Sc3C2I (P-3m1)

This crystal was built from Y3C2I (P-3m1; itself a randomly generated crystal) by replacing Y by Sc.

PBE: plane-wave DFT (VASP), gave the structure
G0W0@LDA: many-body GW (ABINIT), at the PBE geometry
PET-OMAD-S: machine-learned potential, relaxed for itself
r2SCAN: meta-GGA DFT (GPAW), relaxed for itself

Computing times, on virtual CPUs of a shared server
Method | k-points | One run
PBE (VASP) | 8×8×3 | not given
r2SCAN (GPAW) | 8×8×3 | 3 min on 2 CPUs
G0W0@LDA (ABINIT) | 4×4×1 | not given
PET-OMAD-S | n/a | under 1 s on 1 CPU
One run is the wall time to compute the 6-atom cell from scratch, at fixed geometry with those k-points, plus any analysis of its bands, orbitals and charges, which differs between methods.

The G0W0@LDA gap is rough, as its k-mesh is coarse. Spin-orbit coupling is left out of the properties listed below, though the crystal holds I. The formation energy's elemental references include diamond-cubic C and the I2 molecule.

Trigonal, P-3m1 (No. 164), with a = 3.507 Å, c = 9.666 Å
C 2d (1/3, 2/3, 0.351)
Sc 2d (2/3, 1/3, 0.249), 1b (0, 0, 1/2)
I 1a (0, 0, 0)

Property | Method and value
Band gap (eV) | PBE gives 0.29, G0W0@LDA gives 0.98, r2SCAN gives 0.65
Formation energy (eV/atom) | PBE gives −0.743, PET-OMAD-S gives −0.788, r2SCAN gives −0.935
Volume per atom (Å³) | PBE gives 17.16, PET-OMAD-S gives 16.40, r2SCAN gives 17.09
Bulk modulus (GPa) | PET-OMAD-S gives 97
Harmonic-mean electron mass (m_e) | r2SCAN gives 0.504
Harmonic-mean hole mass (m_e) | r2SCAN gives 0.40
Highest TO phonon at Γ (cm⁻¹) | PBE gives 564, PET-OMAD-S gives 566

At 0 K, PBE finds no imaginary vibration at the zone centre.